Relaxed structures from a DFT study of the C54 TiSi2(001) / 15.3 O atoms per nm² / C54 TiSi2(001) junction

They can include metastable forms and reference structures, such as a clean host or a free molecule. Learned potentials proposed many of the starting structures, and made any amorphous part.

The stack (O9Si60Ti30), relaxed in r2SCAN under constraints:
99
Lattice="8.2279 0 0 -4.114 7.1682 0 0 0 37" pbc="T T F"
Ti 2.057 1.195 6.5
Si 4.834 1.195 6.5
Si 7.508 1.195 6.5
Ti -2.057 3.584 6.5
Si 0.72 3.584 6.5
Si 3.394 3.584 6.5
Si -3.394 5.973 6.5
Si -0.72 5.973 6.5
Ti 2.057 5.973 6.5
Ti 0 0 8.63
Si 2.777 0 8.63
Si 5.451 0 8.63
Si -1.337 2.389 8.63
Si 1.337 2.389 8.63
Ti 4.114 2.389 8.63
Ti 0 4.779 8.63
Si 2.777 4.779 8.63
Si 5.451 4.779 8.63
Si 0.73 1.192 10.791
Si 3.377 1.209 10.774
Ti 6.172 1.193 10.768
Si -0.722 3.577 10.761
Ti 2.057 3.582 10.785
Si 4.836 3.594 10.759
Ti -2.062 5.976 10.77
Si 0.729 5.956 10.778
Si 3.383 5.972 10.774
Ti 4.112 0.003 12.872
Ti 0.013 2.41 12.918
Si 5.441 2.408 12.864
Si -1.338 4.755 12.861
Ti 4.086 4.765 12.905
Si -2.768 7.161 12.944
Si 2.752 7.152 12.916
Si 2.781 2.374 12.962
Si 1.335 4.797 12.96
Si 7.496 1.163 14.948
Si 4.848 1.312 14.922
Si -0.677 5.836 14.903
Si 3.433 3.581 15.128
Ti 6.143 3.594 15.074
Si -3.374 5.896 15.052
Ti 2.066 1.092 15.204
Si 0.692 3.569 15.158
Ti 2.128 6.006 15.206
Ti 0.035 0.178 17.147
O -1.994 3.653 17.11
O 2.006 0.867 17.188
Si -0.36 3.358 17.286
O 2.359 6.047 17.251
Ti 4.451 4.149 17.498
O 4.389 0.157 17.937
O -0.34 1.883 17.948
O 0.236 4.601 18.184
O 4.796 5.852 18.248
Si 3.143 1.117 18.345
O 3.587 2.672 18.317
Si 1.101 5.983 18.299
O 2.652 0.501 19.805
Ti -2.92 6.344 20.031
Si 7.529 0.89 20.435
Si 1.93 6.075 20.469
Si 5.497 3.862 20.608
Ti 3.298 0.381 21.949
Ti -0.802 2.779 22.213
Si 0.577 5.022 22.181
Ti 3.458 5.162 22.237
Si -1.933 5.281 22.247
Si 0.703 0.445 22.315
Si 6.065 0.437 22.311
Si 1.917 2.71 22.251
Si 4.418 2.701 22.261
Si 2.64 1.563 24.341
Si -0.008 6.376 24.276
Si -0.015 1.602 24.376
Ti 5.419 1.597 24.378
Si -1.485 3.97 24.362
Ti 1.34 3.99 24.39
Si 4.124 3.967 24.38
Ti -2.808 6.356 24.416
Si 2.658 6.367 24.366
Si 2.043 0.392 26.521
Si 4.717 0.392 26.521
Ti 7.494 0.392 26.521
Si 0.603 2.782 26.521
Ti 3.38 2.782 26.521
Si 6.156 2.782 26.521
Ti -0.734 5.171 26.521
Si 2.043 5.171 26.521
Si 4.717 5.171 26.521
Ti 1.323 1.587 28.652
Si 4.1 1.587 28.652
Si 6.774 1.587 28.652
Si -0.014 3.976 28.652
Si 2.66 3.976 28.652
Ti 5.437 3.976 28.652
Si -1.454 6.366 28.652
Ti 1.323 6.366 28.652
Si 4.1 6.366 28.652

The stack (O9Si60Ti30), relaxed in r2SCAN under constraints:
99
Lattice="8.2279 0 0 -4.114 7.1682 0 0 0 37" pbc="T T F"
Ti 2.057 1.195 6.5
Si 4.834 1.195 6.5
Si 7.508 1.195 6.5
Ti -2.057 3.584 6.5
Si 0.72 3.584 6.5
Si 3.394 3.584 6.5
Si -3.394 5.973 6.5
Si -0.72 5.973 6.5
Ti 2.057 5.973 6.5
Ti 0 0 8.63
Si 2.777 0 8.63
Si 5.451 0 8.63
Si -1.337 2.389 8.63
Si 1.337 2.389 8.63
Ti 4.114 2.389 8.63
Ti 0 4.779 8.63
Si 2.777 4.779 8.63
Si 5.451 4.779 8.63
Si 0.726 1.198 10.794
Si 3.374 1.21 10.779
Ti 6.166 1.197 10.766
Si -0.725 3.577 10.762
Ti 2.054 3.585 10.781
Si 4.831 3.598 10.761
Ti -2.066 5.979 10.771
Si 0.726 5.957 10.781
Si 3.377 5.978 10.773
Ti 4.108 0.002 12.882
Ti 0.013 2.423 12.934
Si 5.441 2.416 12.861
Si -1.346 4.759 12.863
Si 1.33 4.798 12.948
Ti 4.08 4.773 12.905
Si -2.771 7.165 12.94
Si 2.751 7.165 12.91
Si 2.775 2.382 12.966
Si 4.805 1.34 14.914
Si -0.708 5.834 14.91
Si 7.468 1.197 14.952
Si 3.419 3.602 15.131
Ti 6.131 3.596 15.073
Si -3.39 5.909 15.053
Ti 2.023 1.107 15.197
Si 0.681 3.585 15.2
Ti 2.115 6.015 15.171
Ti -0.037 0.129 17.095
O -1.97 3.64 17.115
O 1.886 0.965 17.186
O 2.288 6.136 17.194
Si -0.346 3.4 17.358
Ti 4.474 4.147 17.493
O 4.268 0.173 17.857
O 0.238 4.659 18.235
O 4.788 5.866 18.172
Si 3.068 1.169 18.303
O -0.395 1.977 18.251
O 3.55 2.706 18.296
Si 1.064 6.073 18.284
O 2.591 0.567 19.764
Si -0.592 1.403 19.943
Ti -3.054 6.438 19.973
Si 2.206 6.393 20.264
Si 5.463 3.95 20.488
Ti 3.225 0.513 21.801
Ti -0.796 2.937 22.03
Si 0.635 5.18 21.983
Si 0.544 0.613 22.12
Si 6.126 0.654 22.098
Si 4.362 2.815 22.132
Si 1.863 2.851 22.09
Ti 3.427 5.278 22.111
Si -1.915 5.369 22.106
Si -0.033 6.506 24.109
Si 2.606 1.703 24.184
Ti 5.389 1.725 24.222
Si -0.025 1.752 24.226
Si -1.499 4.099 24.205
Ti 1.325 4.135 24.236
Si 4.115 4.101 24.234
Ti -2.832 6.505 24.245
Si 2.627 6.525 24.201
Si 2.009 0.538 26.363
Si 4.683 0.538 26.363
Ti 7.46 0.538 26.363
Si 0.569 2.927 26.363
Ti 3.346 2.927 26.363
Si 6.123 2.927 26.363
Ti -0.768 5.316 26.363
Si 2.009 5.316 26.363
Si 4.683 5.316 26.363
Ti 1.289 1.732 28.494
Si 4.066 1.732 28.494
Si 6.74 1.732 28.494
Si -0.048 4.122 28.494
Si 2.626 4.122 28.494
Ti 5.403 4.122 28.494
Si -1.488 6.511 28.494
Ti 1.289 6.511 28.494
Si 4.066 6.511 28.494

The stack (O9Si60Ti30), relaxed in r2SCAN under constraints:
99
Lattice="8.2279 0 0 -4.114 7.1682 0 0 0 37" pbc="T T F"
Ti 2.057 1.195 6.5
Si 4.834 1.195 6.5
Si 7.508 1.195 6.5
Ti -2.057 3.584 6.5
Si 0.72 3.584 6.5
Si 3.394 3.584 6.5
Si -3.394 5.973 6.5
Si -0.72 5.973 6.5
Ti 2.057 5.973 6.5
Ti 0 0 8.63
Si 2.777 0 8.63
Si 5.451 0 8.63
Si -1.337 2.389 8.63
Si 1.337 2.389 8.63
Ti 4.114 2.389 8.63
Ti 0 4.779 8.63
Si 2.777 4.779 8.63
Si 5.451 4.779 8.63
Si 0.742 1.179 10.771
Si 3.394 1.198 10.78
Ti 6.182 1.187 10.782
Si -0.718 3.582 10.762
Ti 2.063 3.582 10.775
Si 4.841 3.59 10.764
Ti -2.057 5.97 10.776
Si 0.734 5.965 10.782
Si 3.376 5.97 10.771
Ti 4.121 0 12.91
Ti 0.006 2.379 12.883
Si 2.769 2.377 12.927
Si 5.465 2.431 12.891
Si -1.334 4.752 12.885
Si 1.353 4.78 12.94
Ti 4.108 4.79 12.897
Si 2.769 7.142 12.949
Si -2.77 7.162 12.941
Si 4.859 1.334 14.946
Si -0.742 5.849 14.936
Si 7.465 1.192 15.027
Si 0.757 3.584 14.983
Si 3.439 3.575 15.043
Si -3.384 5.945 15.092
Ti 2.038 1.165 15.166
Ti -2.052 3.611 15.189
Ti 2.128 5.909 15.238
Ti 0.171 0.304 17.189
O 2.015 1.045 17.207
O 6.056 3.727 17.188
O 2.283 5.728 17.28
Ti 4.142 4.384 17.355
O 4.478 0.237 17.837
O -3.379 5.948 18.205
Si 3.247 1.23 18.288
O 3.625 2.795 18.273
Si 1.06 6.011 18.344
O -0.587 2.046 18.419
O -0.009 4.762 18.374
Si -1.174 3.616 18.48
O 2.815 0.576 19.736
Si -0.39 1.308 20.037
Ti -2.831 6.476 19.984
Si 2.31 6.287 20.291
Si 5.777 3.926 20.454
Ti 3.51 0.45 21.794
Si 6.35 0.644 22.037
Si 4.645 2.698 22.026
Si 0.946 5.038 21.966
Si -1.51 5.301 22.038
Si 0.834 0.557 22.141
Si 2.157 2.769 22.059
Ti -0.488 2.855 22.079
Ti 3.688 5.187 22.062
Si 0.287 6.44 24.078
Si 2.921 1.631 24.155
Si 0.28 1.672 24.224
Ti 5.695 1.663 24.189
Si -1.206 4.029 24.193
Si 4.422 4.022 24.175
Ti 1.645 4.06 24.211
Ti -2.51 6.413 24.194
Si 2.945 6.463 24.163
Si 2.335 0.456 26.333
Si 5.009 0.456 26.333
Ti 7.786 0.456 26.333
Si 0.895 2.845 26.333
Ti 3.672 2.845 26.333
Si 6.449 2.845 26.333
Ti -0.442 5.235 26.333
Si 2.335 5.235 26.333
Si 5.009 5.235 26.333
Ti 1.615 1.65 28.463
Si 4.392 1.65 28.463
Si 7.066 1.65 28.463
Si 0.278 4.04 28.463
Si 2.952 4.04 28.463
Ti 5.729 4.04 28.463
Si -1.161 6.429 28.463
Ti 1.615 6.429 28.463
Si 4.392 6.429 28.463

The stack (O9Si64Ti32), relaxed in r2SCAN under constraints:
105
Lattice="8.2279 0 0 -4.114 7.1682 0 0 0 37" pbc="T T F"
Ti 2.057 1.195 6.5
Si 4.834 1.195 6.5
Si 7.508 1.195 6.5
Ti -2.057 3.584 6.5
Si 0.72 3.584 6.5
Si 3.394 3.584 6.5
Si -3.394 5.973 6.5
Si -0.72 5.973 6.5
Ti 2.057 5.973 6.5
Ti 0 0 8.63
Si 2.777 0 8.63
Si 5.451 0 8.63
Si -1.337 2.389 8.63
Si 1.337 2.389 8.63
Ti 4.114 2.389 8.63
Ti 0 4.779 8.63
Si 2.777 4.779 8.63
Si 5.451 4.779 8.63
Si 3.381 5.993 10.748
Si 0.744 1.19 10.774
Si 3.377 1.204 10.8
Ti 6.163 1.207 10.78
Si -0.736 3.591 10.767
Ti 2.059 3.584 10.775
Si 4.849 3.56 10.764
Ti -2.065 5.972 10.803
Si 0.702 5.986 10.778
Ti 4.131 4.787 12.83
Ti -0.004 2.391 12.88
Si 1.382 4.821 12.862
Si 2.72 7.151 12.88
Si 1.365 0 12.96
Ti 4.094 0.002 12.952
Si 2.752 2.414 12.957
Si 5.471 2.4 12.967
Si -1.367 4.751 12.967
Si -0.53 0.973 14.858
Si 0.562 3.741 14.886
Si 3.422 3.666 14.946
Si 4.666 1.346 15.043
Si 4.758 5.924 15.03
Si -0.77 5.896 15.065
Ti 2.033 5.952 15.133
Ti 2.049 1.181 15.291
Ti 6.082 3.639 15.37
O 0.931 2.937 16.358
Si 6.328 1.096 16.673
O 2.441 0.753 17.308
O -2.154 4.076 17.328
O 1.744 5.372 17.294
Ti -2.3 5.974 17.339
Si 1.392 3.812 17.651
O 2.796 3.217 18.143
O 4.193 6.163 18.329
Si 2.577 6.538 18.273
Si 3.041 1.646 18.547
O 4.674 1.613 18.706
Ti 6.515 2.78 18.692
O 0.192 3.633 18.703
O -1.601 5.981 19.218
Ti -3.445 6.088 20.404
Si 1.825 6.107 20.524
Si -0.705 6.215 20.64
Si -0.745 1.311 20.658
Si 1.964 1.34 20.657
Ti 4.71 1.409 20.708
Ti 0.466 3.716 20.7
Si 5.946 3.689 20.91
Si 3.253 3.979 20.879
Si 1.352 0.118 22.781
Ti 6.73 0.129 22.776
Si -0.155 2.49 22.823
Ti 2.626 2.537 22.841
Si 1.311 4.931 22.845
Ti -1.422 4.962 22.84
Si 3.938 0.182 22.878
Si 5.377 2.517 22.915
Si 4.051 4.991 22.873
Ti 0.594 1.334 24.967
Si 6.053 1.326 24.982
Si 3.375 1.354 24.992
Si -0.733 3.732 24.974
Si 1.926 3.745 24.968
Ti 4.705 3.744 25.002
Si -2.205 6.131 24.979
Ti 0.591 6.129 24.995
Si 3.37 6.136 24.966
Ti 2.648 0.153 27.126
Si 5.425 0.153 27.126
Si 8.099 0.153 27.126
Si 1.311 2.543 27.126
Si 3.985 2.543 27.126
Ti 6.762 2.543 27.126
Si -2.803 4.932 27.126
Si -0.129 4.932 27.126
Ti 2.648 4.932 27.126
Si -0.746 1.348 29.256
Si 1.928 1.348 29.256
Ti 4.705 1.348 29.256
Ti 0.591 3.737 29.256
Si 3.368 3.737 29.256
Si 6.042 3.737 29.256
Si -0.746 6.127 29.256
Si 1.928 6.127 29.256
Ti 4.705 6.127 29.256

The stack (O9Si64Ti32), relaxed in r2SCAN under constraints:
105
Lattice="8.2279 0 0 -4.114 7.1682 0 0 0 37" pbc="T T F"
Ti 2.057 1.195 6.5
Si 4.834 1.195 6.5
Si 7.508 1.195 6.5
Ti -2.057 3.584 6.5
Si 0.72 3.584 6.5
Si 3.394 3.584 6.5
Si -3.394 5.973 6.5
Si -0.72 5.973 6.5
Ti 2.057 5.973 6.5
Ti 0 0 8.63
Si 2.777 0 8.63
Si 5.451 0 8.63
Si -1.337 2.389 8.63
Si 1.337 2.389 8.63
Ti 4.114 2.389 8.63
Ti 0 4.779 8.63
Si 2.777 4.779 8.63
Si 5.451 4.779 8.63
Si 0.745 1.186 10.775
Si 3.379 1.208 10.797
Ti 6.165 1.21 10.775
Si -0.739 3.591 10.762
Ti 2.06 3.581 10.775
Si 4.848 3.561 10.772
Ti -2.063 5.971 10.806
Si 0.703 5.982 10.767
Si 3.389 5.989 10.751
Ti 4.124 4.783 12.847
Ti 0.019 2.415 12.865
Si 1.37 4.821 12.853
Si 2.706 7.143 12.855
Ti -0.029 7.155 12.922
Si 2.755 2.417 12.97
Si 5.482 2.409 12.961
Si -1.363 4.741 12.981
Si -2.728 7.164 12.972
Si -0.471 0.971 14.78
Si 0.629 3.738 14.924
Si 4.533 1.357 14.982
Si 3.415 3.678 14.982
Si -0.741 5.877 15.064
Si 4.774 5.9 15.06
Ti 2.042 5.97 15.064
Ti 2.033 1.127 15.345
Ti 6.114 3.576 15.436
Si 6.256 1.139 16.426
O 0.913 2.983 16.441
Ti -2.347 5.889 17.247
O 2.452 0.633 17.415
O -2.005 4.075 17.453
O 1.894 5.425 17.487
Si 1.455 3.834 17.727
O 6.922 0.699 17.926
O 2.837 3.147 18.168
Si 3.057 1.586 18.62
O 4.392 5.959 18.624
Si 2.79 6.341 18.614
O 4.687 1.557 18.806
Ti 6.624 2.638 18.788
O 0.287 3.602 18.814
Si 2.006 1.182 20.72
Ti 4.752 6.008 20.722
Ti 4.763 1.34 20.801
Ti 0.455 3.692 20.807
Si 1.883 6.03 20.759
Si -0.71 1.3 20.901
Si -0.764 6.139 20.907
Si 5.988 3.681 20.964
Si 3.291 3.85 21.043
Si 1.33 0.053 22.982
Si 3.968 0.09 23.002
Ti 6.755 0.057 22.963
Si -0.136 2.448 22.991
Ti 2.628 2.442 22.976
Si 5.404 2.454 23.021
Si 1.304 4.836 23.01
Ti -1.438 4.87 23.037
Si 4.02 4.885 23.055
Si 6.028 1.248 25.131
Ti 0.584 1.256 25.133
Si 3.377 1.268 25.144
Si 1.922 3.649 25.125
Ti 0.581 6.044 25.147
Si 3.358 6.048 25.139
Si -2.204 6.052 25.144
Si -0.736 3.644 25.152
Ti 4.705 3.647 25.154
Ti 2.636 0.068 27.285
Si 5.413 0.068 27.285
Si 8.087 0.068 27.285
Si 1.299 2.458 27.285
Si 3.973 2.458 27.285
Ti 6.75 2.458 27.285
Si -0.141 4.847 27.285
Ti 2.636 4.847 27.285
Si 5.413 4.847 27.285
Si 1.916 1.263 29.415
Ti 4.693 1.263 29.415
Si 7.47 1.263 29.415
Ti 0.579 3.652 29.415
Si 3.356 3.652 29.415
Si 6.03 3.652 29.415
Si -0.758 6.042 29.415
Si 1.916 6.042 29.415
Ti 4.693 6.042 29.415

The stack (O9Si62Ti31), relaxed in r2SCAN under constraints:
102
Lattice="8.2279 0 0 -4.114 7.1682 0 0 0 37" pbc="T T F"
Ti 2.057 1.195 6.5
Si 4.834 1.195 6.5
Si 7.508 1.195 6.5
Ti -2.057 3.584 6.5
Si 0.72 3.584 6.5
Si 3.394 3.584 6.5
Si -3.394 5.973 6.5
Si -0.72 5.973 6.5
Ti 2.057 5.973 6.5
Ti 0 0 8.63
Si 2.777 0 8.63
Si 5.451 0 8.63
Si -1.337 2.389 8.63
Si 1.337 2.389 8.63
Ti 4.114 2.389 8.63
Ti 0 4.779 8.63
Si 2.777 4.779 8.63
Si 5.451 4.779 8.63
Ti 6.182 1.172 10.749
Si 4.807 3.621 10.747
Si 0.73 1.177 10.789
Si 3.378 1.227 10.814
Si -0.714 3.588 10.786
Ti 2.038 3.592 10.771
Si 3.388 5.944 10.758
Ti -2.06 5.982 10.799
Si 0.725 5.973 10.803
Si 5.569 2.494 12.786
Ti 4.181 0.117 12.949
Ti -0.078 2.335 12.932
Si 2.585 2.41 12.934
Si -1.331 4.799 12.9
Si 1.497 4.922 12.947
Si 2.807 7.033 12.908
Si 1.314 0.024 12.991
Ti 4.147 4.709 12.959
Si 4.205 2.287 14.686
Si 6.383 1.173 14.785
Si 0.585 3.836 14.796
Si -0.668 5.938 14.937
Si -3.296 5.961 15.047
Ti 2.104 1.102 15.248
Ti -1.952 3.692 15.216
O 1.499 3.226 16.072
O -1.791 3.926 17.188
Ti -2.09 5.854 17.183
O 2.689 0.618 17.29
O 2.218 5.514 17.377
Si 1.849 3.937 17.51
O 7.407 0.848 17.732
O 3.19 3.167 17.95
Si 3.109 6.525 18.346
Si 3.378 1.61 18.406
Ti -1.295 2.508 18.493
O 0.618 3.589 18.506
O 4.68 5.957 18.471
O 5.008 1.543 18.577
Si 2.317 1.223 20.517
Ti 0.777 3.701 20.507
Ti -3.177 6.033 20.5
Si 2.219 6.107 20.53
Ti 5.074 1.359 20.564
Si -0.39 1.327 20.694
Si -1.917 3.717 20.709
Si -0.458 6.128 20.651
Si 3.591 3.874 20.813
Si 1.615 4.861 22.748
Si 1.649 0.082 22.757
Si 4.275 0.109 22.757
Ti 7.068 0.089 22.75
Si 0.186 2.491 22.756
Ti 2.948 2.468 22.755
Si 5.729 2.49 22.778
Ti -1.133 4.896 22.804
Si 4.324 4.912 22.828
Ti 0.899 1.287 24.901
Si 3.694 1.291 24.911
Si 6.342 1.28 24.901
Si -0.422 3.675 24.917
Si 2.235 3.68 24.89
Ti 5.02 3.674 24.92
Si -1.889 6.079 24.915
Ti 0.898 6.068 24.907
Si 3.672 6.074 24.911
Si 0.175 0.095 27.052
Ti 2.952 0.095 27.052
Si 5.729 0.095 27.052
Ti -1.162 2.484 27.052
Si 1.615 2.484 27.052
Si 4.289 2.484 27.052
Si -2.499 4.874 27.052
Si 0.175 4.874 27.052
Ti 2.952 4.874 27.052
Si -0.442 1.289 29.182
Si 2.232 1.289 29.182
Ti 5.009 1.289 29.182
Si -1.882 3.679 29.182
Ti 0.895 3.679 29.182
Si 3.672 3.679 29.182
Ti -3.219 6.068 29.182
Si -0.442 6.068 29.182
Si 2.232 6.068 29.182

The stack (O9Si60Ti30), relaxed in r2SCAN under constraints:
99
Lattice="8.2279 0 0 -4.114 7.1682 0 0 0 37" pbc="T T F"
Ti 2.057 1.195 6.5
Si 4.834 1.195 6.5
Si 7.508 1.195 6.5
Ti -2.057 3.584 6.5
Si 0.72 3.584 6.5
Si 3.394 3.584 6.5
Si -3.394 5.973 6.5
Si -0.72 5.973 6.5
Ti 2.057 5.973 6.5
Ti 0 0 8.63
Si 2.777 0 8.63
Si 5.451 0 8.63
Si -1.337 2.389 8.63
Si 1.337 2.389 8.63
Ti 4.114 2.389 8.63
Ti 0 4.779 8.63
Si 2.777 4.779 8.63
Si 5.451 4.779 8.63
Si 0.738 1.192 10.794
Si 3.384 1.204 10.78
Ti 6.178 1.19 10.763
Si -0.716 3.57 10.769
Ti 2.067 3.577 10.781
Si 4.848 3.587 10.758
Ti -2.053 5.968 10.772
Si 0.734 5.957 10.773
Si 3.394 5.966 10.768
Ti 0.036 2.415 12.941
Si 5.464 2.411 12.864
Si -1.317 4.759 12.882
Si 1.338 4.796 12.937
Ti 4.094 4.753 12.894
Si -2.758 7.145 12.935
Si 2.768 7.15 12.891
Ti 0.007 7.163 12.883
Si 2.795 2.371 12.968
Si 7.475 1.155 14.939
Si 4.807 1.342 14.912
Si -0.711 5.865 14.946
Si 4.836 5.884 15.019
Ti -2.025 3.561 15.085
Si 3.463 3.588 15.143
Ti 2.117 6.017 15.139
Ti 1.994 1.09 15.191
Si 0.779 3.639 15.167
O -1.824 3.672 17.126
Ti 4.023 7.163 17.073
O 1.72 0.972 17.189
O 2.177 6.222 17.163
Si -0.176 3.973 17.32
Ti 4.535 3.942 17.521
O 4.173 0.323 17.831
O 4.727 5.666 18.093
Si 0.804 6.064 18.055
Si 2.887 1.178 18.321
O 3.361 2.715 18.348
O 0.163 3.053 18.636
O 7.843 0.634 19.085
O 2.398 0.46 19.73
Si -0.471 2.116 19.821
Ti -3.28 6.377 19.879
Si 5.262 3.744 20.416
Si 1.408 5.944 20.357
Ti 2.921 0.291 21.788
Si 5.899 0.405 21.959
Si 0.184 4.856 21.978
Ti 3.109 5.032 22.003
Si 0.213 0.273 22.123
Si 1.564 2.565 22.089
Si 4.129 2.595 22.054
Ti -1.153 2.671 22.089
Si -2.309 5.195 22.083
Si -0.348 6.254 24.067
Si 2.279 6.263 24.12
Si 2.287 1.436 24.161
Si -0.355 1.472 24.202
Ti 5.066 1.45 24.158
Si 3.759 3.847 24.17
Si -1.85 3.855 24.204
Ti 0.982 3.859 24.199
Ti -3.159 6.239 24.238
Si 1.694 0.264 26.325
Si 4.368 0.264 26.325
Ti 7.145 0.264 26.325
Si 0.254 2.653 26.325
Ti 3.031 2.653 26.325
Si 5.808 2.653 26.325
Ti -1.083 5.042 26.325
Si 1.694 5.042 26.325
Si 4.368 5.042 26.325
Ti 0.974 1.458 28.456
Si 3.751 1.458 28.456
Si 6.425 1.458 28.456
Si -0.363 3.848 28.456
Si 2.311 3.848 28.456
Ti 5.088 3.848 28.456
Si -1.803 6.237 28.456
Ti 0.974 6.237 28.456
Si 3.751 6.237 28.456

The stack (O9Si60Ti30), relaxed in r2SCAN under constraints:
99
Lattice="8.2279 0 0 -4.114 7.1682 0 0 0 37" pbc="T T F"
Ti 2.057 1.195 6.5
Si 4.834 1.195 6.5
Si 7.508 1.195 6.5
Ti -2.057 3.584 6.5
Si 0.72 3.584 6.5
Si 3.394 3.584 6.5
Si -3.394 5.973 6.5
Si -0.72 5.973 6.5
Ti 2.057 5.973 6.5
Ti 0 0 8.63
Si 2.777 0 8.63
Si 5.451 0 8.63
Si -1.337 2.389 8.63
Si 1.337 2.389 8.63
Ti 4.114 2.389 8.63
Ti 0 4.779 8.63
Si 2.777 4.779 8.63
Si 5.451 4.779 8.63
Si 0.732 1.198 10.804
Si 3.372 1.21 10.771
Ti 6.17 1.193 10.766
Si -0.717 3.569 10.765
Ti 2.06 3.582 10.786
Si 4.84 3.593 10.76
Ti -2.062 5.977 10.766
Si 0.728 5.956 10.768
Si 3.383 5.975 10.775
Si 5.433 2.401 12.866
Si -1.335 4.756 12.851
Si 1.333 4.815 12.944
Ti 4.09 4.763 12.897
Ti -0.002 7.166 12.857
Si 2.769 7.165 12.917
Ti 0.022 2.427 12.952
Si 2.788 2.372 12.979
Si -2.766 7.146 12.951
Si 4.805 1.292 14.922
Si -0.716 5.85 14.893
Si 7.532 1.167 14.969
Ti 6.167 3.554 15.044
Si 3.409 3.63 15.13
Si 4.817 5.862 15.056
Ti 2.056 1.055 15.238
Si 0.735 3.65 15.191
Ti 2.088 6.069 15.198
O -1.882 3.463 17.093
Ti 4.083 7.162 17.135
O 1.934 0.804 17.225
O 2.091 6.568 17.229
Si -0.265 3.787 17.304
Ti 4.522 3.918 17.444
O -0.196 5.315 17.857
O 4.668 5.605 18.13
Si 0.789 6.566 18.233
Si 3.164 0.994 18.319
O 3.602 2.549 18.326
O 0.242 2.891 18.555
O -0.245 0.571 19.179
O 2.569 0.387 19.769
Si -0.315 2.077 19.866
Ti -3.119 6.337 19.891
Si 1.56 6.066 20.425
Si 5.424 3.755 20.474
Ti 3.092 0.299 21.819
Si 0.332 4.921 22.019
Ti 3.258 5.065 22.048
Si 6.099 0.448 22.061
Si 1.733 2.584 22.12
Si 4.286 2.624 22.112
Ti -0.967 2.709 22.126
Si -2.17 5.213 22.142
Si 0.41 0.281 22.157
Si -0.186 6.294 24.124
Si -0.178 1.501 24.247
Si 2.457 1.469 24.207
Ti 5.236 1.492 24.218
Ti 1.15 3.894 24.234
Si 3.926 3.887 24.219
Si 2.444 6.296 24.176
Si -1.679 3.888 24.25
Ti -2.991 6.273 24.291
Si 1.854 0.305 26.374
Si 4.528 0.305 26.374
Ti 7.305 0.305 26.374
Si 0.414 2.694 26.374
Ti 3.191 2.694 26.374
Si 5.968 2.694 26.374
Ti -0.923 5.083 26.374
Si 1.854 5.083 26.374
Si 4.528 5.083 26.374
Ti 1.134 1.499 28.504
Si 3.911 1.499 28.504
Si 6.585 1.499 28.504
Si -0.203 3.889 28.504
Si 2.471 3.889 28.504
Ti 5.248 3.889 28.504
Si -1.643 6.278 28.504
Ti 1.134 6.278 28.504
Si 3.911 6.278 28.504

The stack (O9Si66Ti33), relaxed in r2SCAN under constraints:
108
Lattice="8.2279 0 0 -4.114 7.1682 0 0 0 37" pbc="T T F"
Ti 2.057 1.195 6.5
Si 4.834 1.195 6.5
Si 7.508 1.195 6.5
Ti -2.057 3.584 6.5
Si 0.72 3.584 6.5
Si 3.394 3.584 6.5
Si -3.394 5.973 6.5
Si -0.72 5.973 6.5
Ti 2.057 5.973 6.5
Ti 0 0 8.63
Si 2.777 0 8.63
Si 5.451 0 8.63
Si -1.337 2.389 8.63
Si 1.337 2.389 8.63
Ti 4.114 2.389 8.63
Ti 0 4.779 8.63
Si 2.777 4.779 8.63
Si 5.451 4.779 8.63
Si 0.729 1.181 10.764
Si 3.39 1.188 10.788
Ti 6.172 1.198 10.76
Si -0.734 3.587 10.752
Ti 2.047 3.593 10.786
Si 4.832 3.59 10.782
Ti -2.058 5.97 10.772
Si 0.729 5.984 10.796
Si 3.37 5.978 10.772
Si 1.328 0.004 12.896
Si 6.868 0.003 12.91
Ti 0.022 2.41 12.861
Si 2.793 2.411 12.912
Si 5.47 2.402 12.884
Si -1.344 4.754 12.909
Si 1.332 4.774 12.95
Ti 4.121 4.809 12.922
Ti 4.104 0.007 12.968
Si -0.66 1.152 14.917
Si 4.991 1.22 15.039
Si 3.422 3.607 14.971
Si -0.803 5.865 14.998
Ti 2.041 1.229 15.057
Ti -2.011 3.512 15.117
Si 0.769 3.548 15.097
Ti 1.978 5.981 15.126
Si -3.453 6.05 15.117
O 2.433 1.227 17.005
O -1.85 3.308 17.088
Ti 2.466 3.239 17.233
Si 3.496 6.257 17.207
Ti -0.319 4.622 17.259
Si 1.281 7.163 17.39
O -1.608 5.832 18.018
Si 1.955 0.137 18.123
O 0.288 0.195 18.105
Si 5.68 2.221 18.127
O 3.477 4.903 18.162
O 0.862 3.417 18.29
O 4.195 2.78 18.605
O 6.667 2.385 19.433
O 2.121 0.924 19.527
Ti 0.349 1.961 19.567
Si 3.989 4.202 19.676
Si 0.987 6.32 19.717
Ti 6.519 2.882 21.431
Si -3.002 5.271 21.432
Ti 2.336 0.601 21.459
Si -0.424 5.353 21.471
Si 5.102 0.589 21.57
Ti 2.439 5.268 21.574
Si 7.883 0.571 21.701
Si 3.788 2.845 21.662
Si 0.964 2.952 21.726
Si 5.795 1.747 23.722
Si -0.966 4.12 23.692
Ti 4.465 4.146 23.699
Si -2.445 6.521 23.722
Ti 0.342 6.5 23.696
Si 3.136 6.51 23.732
Ti 0.339 1.737 23.837
Si 3.104 1.717 23.752
Si 1.68 4.138 23.758
Si 5.181 2.933 25.849
Si 1.097 0.516 25.891
Si 3.744 0.54 25.86
Ti 6.526 0.545 25.868
Ti 2.396 2.929 25.88
Si -0.404 2.959 25.892
Ti -1.708 5.319 25.869
Si 1.071 5.335 25.871
Si 3.74 5.308 25.873
Si -0.988 1.736 28.019
Si 1.686 1.736 28.019
Ti 4.463 1.736 28.019
Ti 0.349 4.126 28.019
Si 3.126 4.126 28.019
Si 5.8 4.126 28.019
Si -0.988 6.515 28.019
Si 1.686 6.515 28.019
Ti 4.463 6.515 28.019
Ti 2.406 0.541 30.149
Si 5.183 0.541 30.149
Si 7.857 0.541 30.149
Si 1.069 2.931 30.149
Si 3.743 2.931 30.149
Ti 6.52 2.931 30.149
Si -3.045 5.32 30.149
Si -0.371 5.32 30.149
Ti 2.406 5.32 30.149
